Relaxed structures: P21/m HfTe3(001) on Pnma NdBO3(011)

5 cells of HfTe3(001) on 2 of NdBO3(011), with [100] along [100]; the film is strained by −3.1% and −3.5% in the plane and +2.4% along its normal. The learned potential PET-MAD placed the film on the substrate, for up to three pairs of terminations. DFT then relaxed up to 6 Å on each side of the interface, with the rest of the substrate held and the rest of the film rigid, and the same atoms of each slab alone.

The interface (40 B, 20 Hf, 40 Nd, 120 O and 60 Te atoms), relaxed in r2SCAN+rVV10:
280
Lattice="5.6952 0 0 0 19.0385 0 0 0 53.76" pbc="T T F"
O 0.694 4.676 6.718
O 2.148 9.434 6.718
O 0.694 14.195 6.718
O 2.148 18.953 6.718
Nd 1.452 2.323 6.85
Nd 1.452 11.842 6.85
Nd 1.401 7.08 6.85
Nd 1.401 16.599 6.85
O 5.188 1.205 7.425
O 3.358 5.965 7.425
O 5.188 10.724 7.425
O 3.358 15.484 7.425
O 3.361 3.519 7.461
O 5.182 8.278 7.459
O 3.361 13.038 7.461
O 5.182 17.797 7.459
B 3.351 4.753 8.048
B 5.192 9.512 8.046
B 3.351 14.272 8.048
B 5.192 19.031 8.046
B 0.542 4.682 8.072
B 2.301 9.441 8.072
B 0.542 14.201 8.072
B 2.301 18.96 8.072
O 2.304 1.113 8.768
O 0.593 3.514 8.807
O 0.544 5.872 8.769
O 2.254 8.274 8.808
O 2.304 10.632 8.768
O 0.593 13.033 8.807
O 0.544 15.391 8.769
O 2.254 17.793 8.808
O 5.141 0.011 9.45
O 5.141 9.53 9.45
O 3.403 4.771 9.451
O 3.403 14.29 9.451
Nd 4.255 2.391 9.575
Nd 4.289 7.153 9.574
Nd 4.255 11.91 9.575
Nd 4.289 16.672 9.574
Nd 1.364 0.102 11.014
Nd 1.485 4.861 11.015
Nd 1.364 9.621 11.014
Nd 1.485 14.381 11.015
O 2.33 2.445 11.184
O 0.518 7.204 11.184
O 2.33 11.964 11.184
O 0.518 16.723 11.184
O 5.119 3.803 11.731
O 3.424 8.563 11.731
O 5.119 13.322 11.731
O 3.424 18.082 11.731
O 5.191 1.429 11.818
O 3.352 6.188 11.818
O 5.191 10.948 11.818
O 3.352 15.707 11.818
B 5.215 2.646 12.453
B 3.328 7.406 12.453
B 5.215 12.166 12.453
B 3.328 16.925 12.453
B 2.367 2.475 12.56
B 0.48 7.234 12.56
B 2.367 11.994 12.56
B 0.48 16.754 12.56
O 2.343 3.693 13.195
O 0.504 8.452 13.195
O 2.343 13.212 13.195
O 0.504 17.971 13.195
O 2.271 1.318 13.282
O 0.577 6.078 13.282
O 2.271 10.837 13.282
O 0.577 15.597 13.282
O 5.191 2.682 13.826
O 3.352 7.441 13.826
O 5.191 12.201 13.826
O 3.352 16.961 13.826
Nd 4.316 0.266 13.939
Nd 4.227 5.025 13.939
Nd 4.316 9.785 13.939
Nd 4.227 14.544 13.939
Nd 1.379 2.764 15.35
Nd 1.469 7.524 15.35
Nd 1.379 12.283 15.35
Nd 1.469 17.043 15.35
O 0.504 0.348 15.463
O 2.343 5.108 15.463
O 0.504 9.867 15.463
O 2.343 14.627 15.463
O 3.424 1.712 16.007
O 5.119 6.471 16.007
O 3.424 11.231 16.007
O 5.119 15.991 16.007
O 5.191 4.097 16.093
O 3.352 8.856 16.093
O 5.191 13.616 16.093
O 3.352 18.376 16.093
B 3.328 0.555 16.729
B 5.215 5.315 16.729
B 3.328 10.074 16.729
B 5.215 14.834 16.729
B 0.48 0.383 16.836
B 2.367 5.143 16.836
B 0.48 9.903 16.836
B 2.367 14.662 16.836
O 0.504 1.601 17.471
O 2.343 6.361 17.471
O 0.504 11.12 17.471
O 2.343 15.88 17.471
O 2.271 3.986 17.558
O 0.577 8.746 17.558
O 2.271 13.505 17.558
O 0.577 18.265 17.558
O 3.352 0.59 18.102
O 5.191 5.35 18.102
O 3.352 10.11 18.102
O 5.191 14.869 18.102
Nd 4.316 2.934 18.214
Nd 4.227 7.693 18.214
Nd 4.316 12.453 18.214
Nd 4.227 17.213 18.214
Nd 1.469 0.673 19.625
Nd 1.379 5.432 19.625
Nd 1.469 10.192 19.625
Nd 1.379 14.952 19.625
O 0.504 3.016 19.738
O 2.343 7.776 19.738
O 0.504 12.535 19.738
O 2.343 17.295 19.738
O 3.424 4.38 20.282
O 5.119 9.139 20.282
O 3.424 13.899 20.282
O 5.119 18.659 20.282
O 3.352 2.005 20.369
O 5.191 6.765 20.369
O 3.352 11.524 20.369
O 5.191 16.284 20.369
B 3.328 3.223 21.004
B 5.215 7.983 21.004
B 3.328 12.742 21.004
B 5.215 17.502 21.004
B 0.48 3.051 21.111
B 2.367 7.811 21.111
B 0.48 12.571 21.111
B 2.367 17.33 21.111
O 0.504 4.269 21.746
O 2.343 9.029 21.746
O 0.504 13.789 21.746
O 2.343 18.548 21.746
O 0.561 1.9 21.838
O 2.288 6.659 21.839
O 0.559 11.418 21.837
O 2.286 16.178 21.836
O 3.363 3.259 22.377
O 5.182 8.018 22.377
O 3.362 12.776 22.377
O 5.179 17.536 22.376
Nd 4.204 0.84 22.486
Nd 4.342 5.6 22.488
Nd 4.202 10.361 22.489
Nd 4.338 15.121 22.486
Nd 1.45 3.314 23.917
Nd 1.399 8.073 23.92
Nd 1.446 12.833 23.917
Nd 1.401 17.593 23.914
O 2.328 0.929 24.016
O 0.522 5.685 24.031
O 2.323 10.446 24.029
O 0.523 15.207 24.014
O 5.112 2.225 24.619
O 3.435 6.985 24.625
O 5.107 11.734 24.61
O 3.433 16.494 24.605
O 5.199 18.915 24.647
O 3.35 4.634 24.654
O 5.188 9.384 24.668
O 3.348 14.147 24.658
B 2.336 0.958 25.415
B 5.162 1.058 25.357
B 0.511 5.718 25.43
B 3.383 5.817 25.359
B 2.336 10.475 25.427
B 5.159 10.578 25.36
B 0.514 15.235 25.413
B 3.384 15.338 25.356
O 2.311 2.202 25.986
O 0.532 6.963 26
O 2.314 11.714 26.007
O 0.533 14.02 26.033
O 0.539 16.474 25.99
O 2.315 18.786 26.041
O 0.53 4.511 26.066
O 2.32 9.261 26.052
Nd 4.236 3.406 26.507
Nd 4.309 8.172 26.52
Nd 4.232 12.94 26.505
Nd 4.311 17.692 26.494
O 4.973 1.056 26.707
O 3.561 5.816 26.711
O 4.982 10.591 26.712
O 3.571 15.347 26.706
Te 5.563 6.223 29.53
Te 2.994 10.065 29.537
Te 2.888 2.434 29.672
Te 5.668 13.851 29.677
Te 0.007 17.661 29.743
Te 2.87 17.664 29.74
Te 0.009 2.431 29.763
Te 2.85 13.859 29.76
Te 2.791 6.257 29.862
Te 0.074 10.029 29.855
Hf 4.284 0.54 31.468
Hf 4.269 4.354 31.46
Hf 4.281 8.143 31.461
Hf 4.292 11.931 31.458
Hf 4.279 15.747 31.469
Te 1.435 0.534 32.646
Te 1.423 4.343 32.643
Te 1.433 8.144 32.644
Te 1.441 11.944 32.642
Te 1.431 15.753 32.647
Te 4.277 2.44 33.674
Te 4.285 6.244 33.681
Te 4.278 10.044 33.681
Te 4.284 13.847 33.673
Te 4.282 17.663 33.67
Hf 1.433 2.432 34.863
Hf 1.433 6.239 34.863
Hf 1.433 10.047 34.863
Hf 1.433 13.855 34.863
Hf 1.433 17.663 34.863
Te 2.844 0.485 36.565
Te 0.035 0.575 36.592
Te 2.844 4.293 36.565
Te 0.035 4.383 36.592
Te 2.844 8.101 36.565
Te 0.035 8.19 36.592
Te 2.844 11.908 36.565
Te 0.035 11.998 36.592
Te 2.844 15.716 36.565
Te 0.035 15.806 36.592
Te 4.303 2.401 40.021
Te 4.303 6.209 40.021
Te 4.303 10.017 40.021
Te 4.303 13.824 40.021
Te 4.303 17.632 40.021
Te 1.5 2.459 40.062
Te 1.5 6.266 40.062
Te 1.5 10.074 40.062
Te 1.5 13.882 40.062
Te 1.5 17.689 40.062
Hf 2.913 0.523 41.756
Hf 2.913 4.331 41.756
Hf 2.913 8.139 41.756
Hf 2.913 11.947 41.756
Hf 2.913 15.754 41.756
Te 0.066 0.53 42.952
Te 0.066 4.337 42.952
Te 0.066 8.145 42.952
Te 0.066 11.953 42.952
Te 0.066 15.761 42.952
Te 2.918 2.427 43.978
Te 2.918 6.234 43.978
Te 2.918 10.042 43.978
Te 2.918 13.85 43.978
Te 2.918 17.657 43.978
Hf 0.065 2.431 45.174
Hf 0.065 6.239 45.174
Hf 0.065 10.047 45.174
Hf 0.065 13.855 45.174
Hf 0.065 17.662 45.174
Te 1.476 0.522 46.877
Te 4.348 0.536 46.881
Te 1.476 4.33 46.877
Te 4.348 4.343 46.881
Te 1.476 8.137 46.877
Te 4.348 8.151 46.881
Te 1.476 11.945 46.877
Te 4.348 11.959 46.881
Te 1.476 15.753 46.877
Te 4.348 15.767 46.881

The strained slab of P21/m HfTe3(001) alone (20 Hf and 60 Te atoms), relaxed in r2SCAN+rVV10:
80
Lattice="5.6952 0 0 0 19.0385 0 0 0 30.24" pbc="T T F"
Te 2.881 2.436 6.528
Te 5.678 2.425 6.53
Te 2.881 6.244 6.527
Te 5.678 6.232 6.531
Te 5.677 10.04 6.528
Te 2.88 10.051 6.53
Te 5.679 13.848 6.532
Te 2.882 13.859 6.526
Te 2.88 17.667 6.53
Te 5.677 17.656 6.528
Hf 4.279 0.526 8.282
Hf 4.279 4.333 8.282
Hf 4.279 8.141 8.282
Hf 4.279 11.949 8.282
Hf 4.279 15.757 8.281
Te 1.431 0.526 9.453
Te 1.431 4.334 9.453
Te 1.431 8.142 9.453
Te 1.431 11.949 9.453
Te 1.431 15.757 9.453
Te 4.279 2.431 10.487
Te 4.279 6.239 10.487
Te 4.279 10.046 10.487
Te 4.279 13.854 10.487
Te 4.279 17.662 10.487
Hf 1.432 2.43 11.673
Hf 1.432 6.238 11.673
Hf 1.432 10.046 11.673
Hf 1.432 13.854 11.673
Hf 1.432 17.661 11.673
Te 2.843 0.484 13.375
Te 0.033 0.574 13.402
Te 2.843 4.292 13.375
Te 0.033 4.381 13.402
Te 2.843 8.099 13.375
Te 0.033 8.189 13.402
Te 2.843 11.907 13.375
Te 0.033 11.997 13.402
Te 2.843 15.715 13.375
Te 0.033 15.804 13.402
Te 4.302 2.4 16.831
Te 4.302 6.208 16.831
Te 4.302 10.015 16.831
Te 4.302 13.823 16.831
Te 4.302 17.631 16.831
Te 1.498 2.457 16.872
Te 1.498 6.265 16.872
Te 1.498 10.073 16.872
Te 1.498 13.88 16.872
Te 1.498 17.688 16.872
Hf 2.912 0.522 18.566
Hf 2.912 4.33 18.566
Hf 2.912 8.137 18.566
Hf 2.912 11.945 18.566
Hf 2.912 15.753 18.566
Te 0.065 0.528 19.762
Te 0.065 4.336 19.762
Te 0.065 8.144 19.762
Te 0.065 11.951 19.762
Te 0.065 15.759 19.762
Te 2.916 2.425 20.788
Te 2.916 6.233 20.788
Te 2.916 10.041 20.788
Te 2.916 13.848 20.788
Te 2.916 17.656 20.788
Hf 0.063 2.43 21.984
Hf 0.063 6.238 21.984
Hf 0.063 10.046 21.984
Hf 0.063 13.853 21.984
Hf 0.063 17.661 21.984
Te 1.474 0.521 23.687
Te 4.346 0.534 23.691
Te 1.474 4.329 23.687
Te 4.346 4.342 23.691
Te 1.474 8.136 23.687
Te 4.346 8.15 23.691
Te 1.474 11.944 23.687
Te 4.346 11.958 23.691
Te 1.474 15.752 23.687
Te 4.346 15.765 23.691
